Relaxed structures from a DFT study of interstitial H at the (011) twin boundary in MnP-type NiSi

They can include metastable forms and reference structures, such as a clean host or a free molecule. Learned potentials proposed many of the starting structures, and made any amorphous part.

A periodic cell (HNi80Si80), relaxed in r2SCAN with the first 24 atoms held:
161
Lattice="5.111 6.4961 0 -5.111 6.4961 0 0 0 28.746" pbc="T T T"
Ni 1.278 2.086 0
Ni -1.278 2.733 0
Ni -1.278 5.334 0
Ni 3.833 5.334 0
Ni -3.833 5.981 0
Ni 1.278 5.981 0
Ni 1.278 8.582 0
Ni -1.278 9.229 0
Si -0.401 0.762 0.951
Si 0.401 4.01 0.951
Si -0.401 7.258 0.951
Si 0.401 10.507 0.951
Si -2.846 5.54 1.96
Si 2.265 5.54 1.96
Si -2.265 8.788 1.96
Si 2.846 8.788 1.96
Si -0.291 2.292 26.787
Si 0.291 5.54 26.787
Si -0.291 8.788 26.787
Si 0.291 12.036 26.787
Si -2.956 4.011 27.796
Si 2.155 4.01 27.796
Si -2.155 7.258 27.796
Si 2.956 7.258 27.796
Ni -1.219 4.211 2.684
Ni -3.894 7.46 2.684
Ni 1.217 7.46 2.684
Ni -1.219 10.708 2.683
Ni 1.315 3.664 3.069
Ni -1.318 6.912 3.069
Ni 3.794 6.912 3.068
Ni 1.315 10.16 3.068
Si -0.347 2.344 3.839
Si 0.343 5.593 3.838
Si -0.348 8.841 3.836
Si 0.343 12.088 3.837
Si -2.187 3.989 4.785
Si 2.923 3.99 4.786
Si -2.929 7.237 4.786
Si 2.185 7.236 4.785
Ni 1.238 2.691 5.584
Ni -1.246 5.939 5.584
Ni 3.868 5.939 5.585
Ni 1.237 9.188 5.579
Ni -1.319 2.104 5.92
Ni -3.799 5.35 5.916
Ni 1.313 5.35 5.917
Ni -1.321 8.601 5.915
Si 0.365 0.804 6.698
Si -0.37 4.052 6.698
Si 0.364 7.302 6.684
Si -0.37 10.547 6.697
Si -2.205 5.686 7.659
Si 2.912 5.683 7.66
Si -2.919 8.938 7.66
Si 2.186 8.938 7.657
Ni 1.232 4.385 8.437
Ni -1.238 7.633 8.417
Ni 3.865 7.633 8.426
Ni 1.229 10.881 8.437
Ni -1.328 3.805 8.779
Ni 1.304 7.05 8.768
Ni -3.8 7.057 8.79
Ni -1.32 10.3 8.783
Si 0.353 2.508 9.566
Si -0.371 5.749 9.568
Si 0.358 8.998 9.582
Si -0.369 12.251 9.572
Si 2.193 4.147 10.524
Si -2.927 4.166 10.524
Si -2.182 7.404 10.494
Si 2.863 7.411 10.49
Ni -1.26 2.856 11.29
Ni -3.867 6.1 11.335
Ni 1.23 6.075 11.31
Ni -1.253 9.33 11.31
Ni 1.306 2.275 11.686
Ni -1.344 5.535 11.667
Ni 3.766 5.523 11.66
Ni 1.326 8.794 11.689
Si -0.472 0.993 12.333
Si 0.274 4.208 12.435
Si -0.301 7.454 12.413
Si 0.275 10.704 12.441
H -3.755 7.335 12.542
Si 2.159 5.729 13.43
Si -2.131 9.006 13.444
Si 2.946 9.005 13.447
Si -2.909 5.668 13.479
Ni 1.285 3.76 14.383
Ni -1.257 4.395 14.439
Ni -1.266 7.015 14.385
Ni 3.846 7.024 14.359
Ni -3.793 7.645 14.416
Ni 1.279 7.652 14.381
Ni 1.273 10.248 14.4
Ni -1.275 10.911 14.411
Si -0.379 2.46 15.342
Si 0.415 5.735 15.344
Si 0.396 12.232 15.34
Si -0.394 8.973 15.352
Si 2.858 7.435 16.335
Si -2.85 4.196 16.363
Si 2.265 4.191 16.354
Si -2.251 7.442 16.354
Ni 1.227 2.269 17.089
Ni -1.209 5.516 17.078
Ni 3.898 5.512 17.088
Ni 1.23 8.765 17.078
Ni -1.307 2.82 17.454
Ni -3.791 6.072 17.456
Ni 1.327 6.072 17.458
Ni -1.309 9.318 17.464
Si -0.346 0.89 18.229
Si 0.356 4.14 18.232
Si -0.339 7.386 18.231
Si 0.357 10.635 18.234
Si -2.183 5.743 19.177
Si 2.928 5.742 19.183
Si -2.918 8.992 19.185
Si 2.195 8.99 19.178
Ni -1.236 3.795 19.974
Ni -3.865 7.042 19.973
Ni 1.246 7.042 19.974
Ni -1.235 10.29 19.977
Ni 1.321 4.379 20.317
Ni -1.312 7.626 20.313
Ni 3.798 7.628 20.311
Ni 1.323 10.874 20.317
Si 0.365 2.432 21.087
Si -0.358 5.68 21.087
Si 0.367 8.927 21.087
Si -0.357 12.177 21.088
Si -2.187 4.05 22.054
Si 2.924 4.051 22.055
Si -2.915 7.299 22.053
Si 2.197 7.298 22.054
Ni -1.235 2.103 22.829
Ni -3.868 5.351 22.83
Ni 1.242 5.351 22.83
Ni -1.235 8.599 22.828
Ni 1.317 2.689 23.164
Ni -1.312 5.938 23.164
Ni 3.8 5.937 23.166
Ni 1.317 9.186 23.164
Si 0.372 0.74 23.962
Si -0.367 3.988 23.962
Si 0.372 7.237 23.961
Si -0.367 10.484 23.962
Si -2.9 5.592 24.91
Si 2.211 5.592 24.91
Si -2.208 8.84 24.909
Si 2.903 8.84 24.909
Ni 1.241 3.663 25.678
Ni -1.238 6.912 25.679
Ni 3.873 6.911 25.679
Ni 1.241 10.159 25.679
Ni -1.336 4.212 26.063
Ni -3.773 7.46 26.064
Ni 1.338 7.46 26.064
Ni -1.336 10.708 26.063

A periodic cell (HNi80Si80), relaxed in r2SCAN with the first 24 atoms held:
161
Lattice="5.111 6.4961 0 -5.111 6.4961 0 0 0 28.746" pbc="T T T"
Ni 1.278 2.086 0
Ni -1.278 2.733 0
Ni -1.278 5.334 0
Ni 3.833 5.334 0
Ni -3.833 5.981 0
Ni 1.278 5.981 0
Ni 1.278 8.582 0
Ni -1.278 9.229 0
Si -0.401 0.762 0.951
Si 0.401 4.01 0.951
Si -0.401 7.258 0.951
Si 0.401 10.507 0.951
Si -2.846 5.54 1.96
Si 2.265 5.54 1.96
Si -2.265 8.788 1.96
Si 2.846 8.788 1.96
Si -0.291 2.292 26.787
Si 0.291 5.54 26.787
Si -0.291 8.788 26.787
Si 0.291 12.036 26.787
Si -2.956 4.011 27.796
Si 2.155 4.01 27.796
Si -2.155 7.258 27.796
Si 2.956 7.258 27.796
Ni -1.216 4.213 2.68
Ni -3.891 7.46 2.681
Ni 1.22 7.46 2.68
Ni -1.216 10.709 2.68
Ni 1.32 3.665 3.067
Ni -1.313 6.912 3.066
Ni 3.798 6.912 3.067
Ni 1.319 10.161 3.067
Si -0.341 2.345 3.833
Si 0.35 5.594 3.834
Si -0.342 8.842 3.834
Si 0.35 12.09 3.836
Si -2.179 3.992 4.783
Si 2.932 3.993 4.782
Si -2.917 7.239 4.782
Si 2.191 7.241 4.782
Ni 1.251 2.695 5.577
Ni -1.231 5.943 5.577
Ni 3.876 5.942 5.578
Ni 1.247 9.19 5.577
Ni -1.307 2.107 5.909
Ni -3.785 5.354 5.914
Ni 1.326 5.356 5.913
Ni -1.309 8.605 5.914
Si 0.378 0.809 6.685
Si -0.35 4.054 6.686
Si 0.374 7.305 6.69
Si -0.357 10.553 6.691
Si 2.204 8.936 7.649
Si -2.176 5.685 7.651
Si 2.92 5.691 7.654
Si -2.906 8.941 7.656
Ni 1.248 4.387 8.443
Ni -1.226 7.63 8.424
Ni 3.888 7.642 8.408
Ni 1.255 10.885 8.422
Ni -1.292 3.8 8.762
Ni -3.772 7.054 8.762
Ni 1.323 7.053 8.774
Ni -1.308 10.303 8.772
Si 0.369 9.001 9.547
Si -0.352 12.263 9.529
Si 0.381 2.495 9.57
Si -0.355 5.751 9.584
Si 2.215 4.141 10.531
Si -2.837 4.159 10.484
Si -2.176 7.414 10.515
Si 2.939 7.38 10.498
Ni -1.217 2.818 11.302
Ni -3.843 6.104 11.266
Ni 1.26 6.069 11.305
Ni -1.229 9.333 11.312
Ni 3.803 5.52 11.612
Ni 1.374 8.732 11.606
Ni 1.339 2.272 11.677
Ni -1.318 5.547 11.699
Si 0.422 10.702 12.193
Si -0.29 0.931 12.413
Si 0.302 4.198 12.421
Si -0.271 7.465 12.415
Si -2.969 5.75 13.413
Si 2.199 5.686 13.425
Si -2.181 8.991 13.445
Si 2.942 8.966 13.408
H -0.224 10.208 13.776
Ni 1.25 10.299 14.326
Ni 1.259 3.759 14.398
Ni -1.29 4.395 14.36
Ni -1.284 7.003 14.366
Ni 3.82 6.99 14.377
Ni 1.28 7.635 14.359
Ni -3.853 7.652 14.386
Ni -1.365 10.856 14.694
Si -0.428 2.475 15.333
Si 0.38 5.722 15.334
Si -0.364 8.876 15.406
Si 0.386 12.249 15.386
Si -2.886 4.163 16.334
Si -2.303 7.411 16.334
Si 2.827 7.417 16.343
Si 2.175 4.185 16.421
Ni 1.187 2.244 17.097
Ni -1.252 5.499 17.079
Ni 3.866 5.497 17.105
Ni 1.214 8.726 17.141
Ni -1.333 9.308 17.449
Ni -1.344 2.803 17.45
Ni -3.813 6.053 17.483
Ni 1.285 6.059 17.476
Si -0.38 0.871 18.241
Si 0.309 4.125 18.245
Si -0.387 7.369 18.238
Si 0.339 10.614 18.242
Si -2.201 5.732 19.188
Si 2.902 5.734 19.195
Si -2.937 8.98 19.183
Si 2.182 8.979 19.211
Ni -1.254 3.784 19.988
Ni -3.885 7.033 19.979
Ni 1.221 7.034 19.983
Ni -1.258 10.281 19.976
Ni 1.298 4.366 20.323
Ni -1.335 7.617 20.322
Ni 3.78 7.614 20.331
Ni 1.305 10.869 20.323
Si 0.349 2.419 21.096
Si -0.376 5.673 21.097
Si 0.345 8.922 21.095
Si -0.374 12.165 21.093
Si -2.203 4.043 22.065
Si 2.909 4.044 22.058
Si -2.93 7.29 22.059
Si 2.178 7.294 22.061
Ni -1.248 2.094 22.838
Ni -3.882 5.345 22.835
Ni 1.229 5.345 22.834
Ni -1.249 8.592 22.835
Ni 1.307 2.684 23.168
Ni -1.323 5.931 23.173
Ni 3.788 5.931 23.168
Ni 1.304 9.18 23.172
Si 0.363 0.734 23.964
Si -0.376 3.981 23.965
Si 0.362 7.231 23.967
Si -0.378 10.479 23.965
Si -2.906 5.59 24.914
Si 2.205 5.59 24.913
Si -2.214 8.838 24.914
Si 2.896 8.839 24.915
Ni 1.236 3.662 25.68
Ni -1.243 6.91 25.682
Ni 3.868 6.91 25.68
Ni 1.236 10.158 25.68
Ni -1.339 4.212 26.066
Ni -3.776 7.459 26.065
Ni 1.336 7.458 26.067
Ni -1.34 10.708 26.067

A periodic cell (HNi80Si80), relaxed in r2SCAN with the first 24 atoms held:
161
Lattice="5.111 6.4961 0 -5.111 6.4961 0 0 0 28.746" pbc="T T T"
Ni 1.278 2.086 0
Ni -1.278 2.733 0
Ni -1.278 5.334 0
Ni 3.833 5.334 0
Ni -3.833 5.981 0
Ni 1.278 5.981 0
Ni 1.278 8.582 0
Ni -1.278 9.229 0
Si -0.401 0.762 0.951
Si 0.401 4.01 0.951
Si -0.401 7.258 0.951
Si 0.401 10.507 0.951
Si -2.846 5.54 1.96
Si 2.265 5.54 1.96
Si -2.265 8.788 1.96
Si 2.846 8.788 1.96
Si -0.291 2.292 26.787
Si 0.291 5.54 26.787
Si -0.291 8.788 26.787
Si 0.291 12.036 26.787
Si -2.956 4.011 27.796
Si 2.155 4.01 27.796
Si -2.155 7.258 27.796
Si 2.956 7.258 27.796
Ni -1.217 4.212 2.682
Ni -3.893 7.46 2.683
Ni 1.219 7.46 2.683
Ni -1.218 10.708 2.683
Ni 1.317 3.664 3.069
Ni -1.316 6.912 3.067
Ni 3.795 6.912 3.068
Ni 1.317 10.16 3.068
Si -0.345 2.344 3.837
Si 0.346 5.593 3.836
Si -0.345 8.84 3.837
Si 0.346 12.089 3.837
Si -2.185 3.99 4.784
Si 2.927 3.99 4.785
Si -2.924 7.239 4.785
Si 2.188 7.239 4.785
Ni 1.242 2.692 5.583
Ni -1.24 5.94 5.579
Ni 3.872 5.941 5.582
Ni 1.243 9.189 5.582
Ni -1.315 2.106 5.918
Ni -3.793 5.354 5.916
Ni 1.319 5.353 5.916
Ni -1.315 8.601 5.916
Si 0.366 0.806 6.696
Si -0.364 4.055 6.692
Si 0.367 7.302 6.692
Si -0.362 10.549 6.693
Si -2.194 5.691 7.656
Si 2.922 5.686 7.659
Si -2.914 8.933 7.658
Si 2.197 8.938 7.658
Ni 1.243 4.385 8.425
Ni -1.233 7.637 8.43
Ni 3.874 7.632 8.434
Ni 1.239 10.884 8.433
Ni -1.314 3.805 8.773
Ni -3.796 7.048 8.779
Ni 1.324 7.053 8.772
Ni -1.312 10.3 8.775
Si -0.355 5.754 9.547
Si 0.364 2.504 9.559
Si 0.371 9.002 9.566
Si -0.366 12.246 9.582
Si -2.903 4.15 10.516
Si 2.211 4.157 10.508
Si -2.196 7.397 10.511
Si 2.909 7.399 10.52
Ni -1.236 2.836 11.3
Ni -3.86 6.078 11.308
Ni 1.237 6.086 11.301
Ni -1.243 9.334 11.291
Ni 1.343 2.259 11.644
Ni -1.315 5.523 11.634
Ni 3.769 5.533 11.686
Ni 1.351 8.787 11.665
Si -0.297 0.96 12.405
Si 0.34 4.173 12.363
Si -0.285 7.493 12.389
Si 0.281 10.685 12.404
H -1.152 5.642 13.372
Si -3.065 5.735 13.443
Si 2.139 5.732 13.427
Si -2.174 8.986 13.414
Si 2.951 8.99 13.426
Ni 1.258 3.776 14.374
Ni -1.283 7.018 14.371
Ni 3.822 7.016 14.364
Ni -3.834 7.654 14.398
Ni 1.263 7.654 14.375
Ni 1.267 10.266 14.379
Ni -1.288 10.901 14.37
Ni -1.309 4.401 14.482
Si -0.396 2.463 15.342
Si -0.407 8.988 15.338
Si 0.416 5.737 15.372
Si 0.362 12.228 15.362
Si 2.259 4.183 16.344
Si 2.839 7.434 16.339
Si -2.877 4.196 16.364
Si -2.262 7.438 16.352
Ni 1.214 2.262 17.085
Ni -1.224 5.511 17.083
Ni 3.877 5.513 17.096
Ni 1.211 8.762 17.082
Ni -1.323 2.82 17.45
Ni -3.806 6.072 17.461
Ni 1.316 6.067 17.472
Ni -1.322 9.314 17.459
Si -0.361 0.893 18.235
Si 0.344 4.132 18.232
Si -0.356 7.382 18.233
Si 0.341 10.633 18.236
Si -2.194 5.74 19.181
Si 2.919 5.742 19.192
Si -2.927 8.988 19.182
Si 2.184 8.988 19.179
Ni -1.246 3.792 19.974
Ni -3.876 7.04 19.974
Ni 1.235 7.041 19.977
Ni -1.245 10.288 19.978
Ni 1.311 4.376 20.316
Ni -1.322 7.624 20.316
Ni 3.788 7.626 20.319
Ni 1.313 10.871 20.317
Si 0.357 2.43 21.088
Si -0.367 5.678 21.089
Si 0.357 8.925 21.089
Si -0.365 12.175 21.09
Si -2.195 4.048 22.055
Si 2.916 4.049 22.056
Si -2.923 7.297 22.054
Si 2.188 7.297 22.056
Ni -1.242 2.101 22.831
Ni -3.875 5.349 22.831
Ni 1.236 5.349 22.831
Ni -1.242 8.597 22.83
Ni 1.311 2.688 23.165
Ni -1.317 5.936 23.165
Ni 3.794 5.936 23.167
Ni 1.312 9.184 23.166
Si 0.367 0.739 23.963
Si -0.372 3.986 23.962
Si 0.366 7.235 23.962
Si -0.372 10.482 23.962
Si -2.902 5.591 24.911
Si 2.208 5.592 24.911
Si -2.211 8.839 24.91
Si 2.9 8.839 24.91
Ni 1.238 3.663 25.679
Ni -1.24 6.911 25.679
Ni 3.871 6.911 25.68
Ni 1.238 10.159 25.679
Ni -1.338 4.212 26.065
Ni -3.774 7.46 26.064
Ni 1.337 7.46 26.064
Ni -1.338 10.708 26.064

A periodic cell (HNi80Si80), relaxed in r2SCAN with the first 24 atoms held:
161
Lattice="5.111 6.4961 0 -5.111 6.4961 0 0 0 28.746" pbc="T T T"
Ni 1.278 2.086 0
Ni -1.278 2.733 0
Ni -1.278 5.334 0
Ni 3.833 5.334 0
Ni -3.833 5.981 0
Ni 1.278 5.981 0
Ni 1.278 8.582 0
Ni -1.278 9.229 0
Si -0.401 0.762 0.951
Si 0.401 4.01 0.951
Si -0.401 7.258 0.951
Si 0.401 10.507 0.951
Si -2.846 5.54 1.96
Si 2.265 5.54 1.96
Si -2.265 8.788 1.96
Si 2.846 8.788 1.96
Si -0.291 2.292 26.787
Si 0.291 5.54 26.787
Si -0.291 8.788 26.787
Si 0.291 12.036 26.787
Si -2.956 4.011 27.796
Si 2.155 4.01 27.796
Si -2.155 7.258 27.796
Si 2.956 7.258 27.796
Ni -1.218 4.211 2.683
Ni -3.893 7.46 2.683
Ni 1.218 7.46 2.683
Ni -1.218 10.708 2.684
Ni 1.316 3.663 3.069
Ni -1.317 6.911 3.068
Ni 3.795 6.911 3.069
Ni 1.316 10.159 3.069
Si -0.346 2.343 3.837
Si 0.345 5.592 3.837
Si -0.346 8.839 3.838
Si 0.345 12.088 3.838
Si -2.187 3.988 4.785
Si 2.924 3.988 4.786
Si -2.925 7.236 4.785
Si 2.185 7.235 4.786
Ni 1.24 2.69 5.583
Ni -1.242 5.938 5.582
Ni 3.87 5.937 5.583
Ni 1.24 9.185 5.583
Ni -1.318 2.102 5.917
Ni -3.795 5.351 5.918
Ni 1.315 5.351 5.918
Ni -1.318 8.598 5.919
Si 0.364 0.803 6.694
Si -0.367 4.051 6.692
Si 0.361 7.298 6.695
Si -0.364 10.546 6.694
Si -2.193 5.684 7.66
Si 2.918 5.679 7.659
Si -2.918 8.929 7.66
Si 2.194 8.928 7.659
Ni 1.235 4.382 8.427
Ni -1.239 7.628 8.44
Ni 3.871 7.626 8.432
Ni 1.239 10.876 8.432
Ni -1.318 3.797 8.773
Ni -3.798 7.043 8.775
Ni 1.315 7.04 8.774
Ni -1.314 10.29 8.774
Si 0.362 2.499 9.559
Si -0.369 5.744 9.575
Si 0.376 8.992 9.564
Si -0.369 12.239 9.573
Si -2.904 4.143 10.516
Si 2.205 4.149 10.504
Si -2.213 7.379 10.521
Si 2.905 7.395 10.515
Ni -1.24 2.829 11.298
Ni -3.879 6.064 11.303
Ni 1.248 6.07 11.296
Ni -1.241 9.317 11.271
Ni 1.328 2.283 11.644
Ni -1.34 5.52 11.677
Ni 3.771 5.525 11.674
Ni 1.345 8.776 11.671
Si -0.299 0.952 12.398
Si 0.295 4.197 12.409
Si -0.271 7.443 12.393
Si 0.266 10.674 12.418
Si -2.977 5.621 13.407
Si 2.15 5.748 13.427
Si 2.957 8.976 13.423
Si -2.144 9.156 13.359
H -2.569 7.429 13.491
Ni 1.265 3.781 14.385
Ni -1.276 4.41 14.381
Ni -1.268 7.031 14.359
Ni 3.832 7.022 14.372
Ni -3.857 7.654 14.392
Ni 1.272 7.66 14.383
Ni 1.267 10.24 14.393
Ni -1.286 10.936 14.447
Si -0.407 2.492 15.344
Si 0.387 5.743 15.343
Si -0.419 8.977 15.336
Si 0.404 12.232 15.348
Si -2.841 4.194 16.349
Si 2.846 7.444 16.34
Si 2.247 4.199 16.359
Si -2.234 7.438 16.371
Ni 1.222 2.266 17.073
Ni -1.215 5.507 17.105
Ni 3.89 5.521 17.074
Ni 1.214 8.773 17.067
Ni -1.315 2.818 17.461
Ni -3.79 6.072 17.457
Ni 1.311 6.076 17.455
Ni -1.317 9.326 17.46
Si -0.348 0.889 18.228
Si 0.354 4.135 18.234
Si -0.349 7.394 18.233
Si 0.35 10.64 18.23
Si -2.19 5.744 19.191
Si 2.921 5.742 19.176
Si -2.923 8.99 19.178
Si 2.184 8.991 19.174
Ni -1.242 3.793 19.974
Ni -3.873 7.042 19.974
Ni 1.24 7.042 19.972
Ni -1.241 10.291 19.974
Ni 1.317 4.377 20.316
Ni -1.318 7.629 20.315
Ni 3.792 7.627 20.309
Ni 1.315 10.874 20.315
Si 0.36 2.431 21.087
Si -0.362 5.68 21.089
Si 0.362 8.928 21.087
Si -0.365 12.177 21.086
Si -2.192 4.051 22.053
Si 2.92 4.05 22.054
Si -2.919 7.298 22.054
Si 2.192 7.297 22.052
Ni -1.24 2.103 22.828
Ni -3.873 5.351 22.829
Ni 1.239 5.35 22.831
Ni -1.239 8.599 22.828
Ni 1.314 2.689 23.164
Ni -1.315 5.936 23.166
Ni 3.796 5.937 23.164
Ni 1.314 9.185 23.164
Si 0.368 0.74 23.961
Si -0.37 3.987 23.962
Si 0.369 7.236 23.961
Si -0.369 10.484 23.961
Si -2.902 5.592 24.91
Si 2.21 5.592 24.91
Si -2.209 8.839 24.908
Si 2.902 8.84 24.909
Ni 1.24 3.663 25.678
Ni -1.24 6.911 25.679
Ni 3.872 6.911 25.679
Ni 1.239 10.159 25.678
Ni -1.337 4.212 26.064
Ni -3.774 7.46 26.063
Ni 1.338 7.46 26.063
Ni -1.337 10.708 26.063

A periodic cell (HNi80Si80), relaxed in r2SCAN with the first 24 atoms held:
161
Lattice="5.111 6.4961 0 -5.111 6.4961 0 0 0 28.746" pbc="T T T"
Ni 1.278 2.086 0
Ni -1.278 2.733 0
Ni -1.278 5.334 0
Ni 3.833 5.334 0
Ni -3.833 5.981 0
Ni 1.278 5.981 0
Ni 1.278 8.582 0
Ni -1.278 9.229 0
Si -0.401 0.762 0.951
Si 0.401 4.01 0.951
Si -0.401 7.258 0.951
Si 0.401 10.507 0.951
Si -2.846 5.54 1.96
Si 2.265 5.54 1.96
Si -2.265 8.788 1.96
Si 2.846 8.788 1.96
Si -0.291 2.292 26.787
Si 0.291 5.54 26.787
Si -0.291 8.788 26.787
Si 0.291 12.036 26.787
Si -2.956 4.011 27.796
Si 2.155 4.01 27.796
Si -2.155 7.258 27.796
Si 2.956 7.258 27.796
Ni -1.219 4.212 2.683
Ni -3.894 7.46 2.684
Ni 1.217 7.46 2.684
Ni -1.219 10.708 2.684
Ni 1.315 3.664 3.068
Ni -1.317 6.912 3.068
Ni 3.793 6.912 3.069
Ni 1.315 10.16 3.069
Si -0.348 2.345 3.836
Si 0.343 5.592 3.837
Si -0.347 8.84 3.839
Si 0.343 12.089 3.838
Si -2.188 3.989 4.786
Si 2.924 3.988 4.785
Si -2.926 7.236 4.785
Si 2.182 7.236 4.786
Ni 1.237 2.692 5.579
Ni -1.243 5.939 5.585
Ni 3.865 5.939 5.584
Ni 1.238 9.186 5.584
Ni -1.321 2.104 5.915
Ni -3.799 5.35 5.917
Ni 1.312 5.35 5.916
Ni -1.319 8.6 5.92
Si 0.364 0.805 6.684
Si -0.37 4.051 6.697
Si 0.364 7.3 6.698
Si -0.37 10.548 6.698
Si -2.2 5.683 7.66
Si 2.906 5.686 7.659
Si -2.925 8.937 7.657
Si 2.191 8.938 7.66
Ni 1.229 4.385 8.437
Ni -1.246 7.632 8.426
Ni 3.873 7.632 8.417
Ni 1.232 10.881 8.438
Ni -1.32 3.803 8.783
Ni -3.807 7.05 8.768
Ni 1.311 7.056 8.79
Ni -1.328 10.301 8.779
Si 0.358 2.502 9.582
Si -0.369 5.754 9.572
Si 0.353 9.004 9.566
Si -0.371 12.244 9.568
Si -2.918 4.147 10.524
Si 2.184 4.166 10.524
Si -2.248 7.411 10.49
Si 2.929 7.403 10.493
Ni -1.254 2.834 11.311
Ni -3.881 6.075 11.31
Ni 1.244 6.099 11.334
Ni -1.26 9.352 11.291
Ni 1.325 2.298 11.689
Ni -1.345 5.523 11.66
Ni 3.767 5.535 11.668
Ni 1.306 8.771 11.686
Si -0.471 7.489 12.334
Si -0.302 0.958 12.413
Si 0.276 4.207 12.441
Si 0.274 10.704 12.435
H 1.356 7.34 12.543
Si -2.953 5.729 13.43
Si -2.165 9.005 13.447
Si 2.98 9.007 13.445
Si 2.2 5.67 13.478
Ni 1.273 3.753 14.4
Ni -1.276 4.415 14.411
Ni -1.266 7.024 14.36
Ni 3.845 7.016 14.386
Ni 1.318 7.646 14.419
Ni -3.832 7.653 14.381
Ni 1.284 10.257 14.383
Ni -1.258 10.892 14.438
Si 0.396 5.736 15.34
Si -0.38 8.958 15.342
Si 0.415 12.231 15.344
Si -0.394 2.478 15.352
Si -2.254 7.435 16.335
Si -2.846 4.192 16.354
Si 2.261 4.196 16.363
Si 2.859 7.442 16.355
Ni 1.229 2.27 17.078
Ni -1.214 5.512 17.088
Ni 3.901 5.517 17.078
Ni 1.227 8.765 17.089
Ni -1.31 2.822 17.464
Ni -3.785 6.072 17.458
Ni 1.32 6.073 17.457
Ni -1.308 9.317 17.454
Si -0.34 0.891 18.231
Si 0.356 4.14 18.235
Si -0.347 7.386 18.229
Si 0.355 10.637 18.232
Si -2.183 5.742 19.183
Si 2.927 5.743 19.177
Si -2.916 8.991 19.178
Si 2.193 8.992 19.185
Ni -1.235 3.795 19.977
Ni -3.865 7.042 19.975
Ni 1.245 7.042 19.973
Ni -1.236 10.292 19.974
Ni 1.322 4.378 20.317
Ni -1.313 7.628 20.312
Ni 3.799 7.627 20.313
Ni 1.321 10.875 20.317
Si 0.367 2.431 21.087
Si -0.357 5.682 21.088
Si 0.365 8.928 21.087
Si -0.359 12.177 21.087
Si -2.188 4.051 22.055
Si 2.924 4.051 22.054
Si -2.915 7.298 22.054
Si 2.195 7.299 22.053
Ni -1.235 2.103 22.829
Ni -3.869 5.351 22.83
Ni 1.242 5.352 22.83
Ni -1.235 8.599 22.829
Ni 1.317 2.69 23.164
Ni -1.311 5.937 23.166
Ni 3.799 5.938 23.164
Ni 1.317 9.186 23.164
Si 0.371 0.741 23.961
Si -0.367 3.988 23.962
Si 0.372 7.237 23.962
Si -0.367 10.484 23.962
Si -2.9 5.592 24.91
Si 2.211 5.592 24.91
Si -2.208 8.84 24.909
Si 2.903 8.84 24.909
Ni 1.241 3.663 25.679
Ni -1.238 6.911 25.679
Ni 3.873 6.911 25.679
Ni 1.241 10.159 25.679
Ni -1.336 4.212 26.064
Ni -3.773 7.46 26.064
Ni 1.338 7.46 26.064
Ni -1.336 10.708 26.064
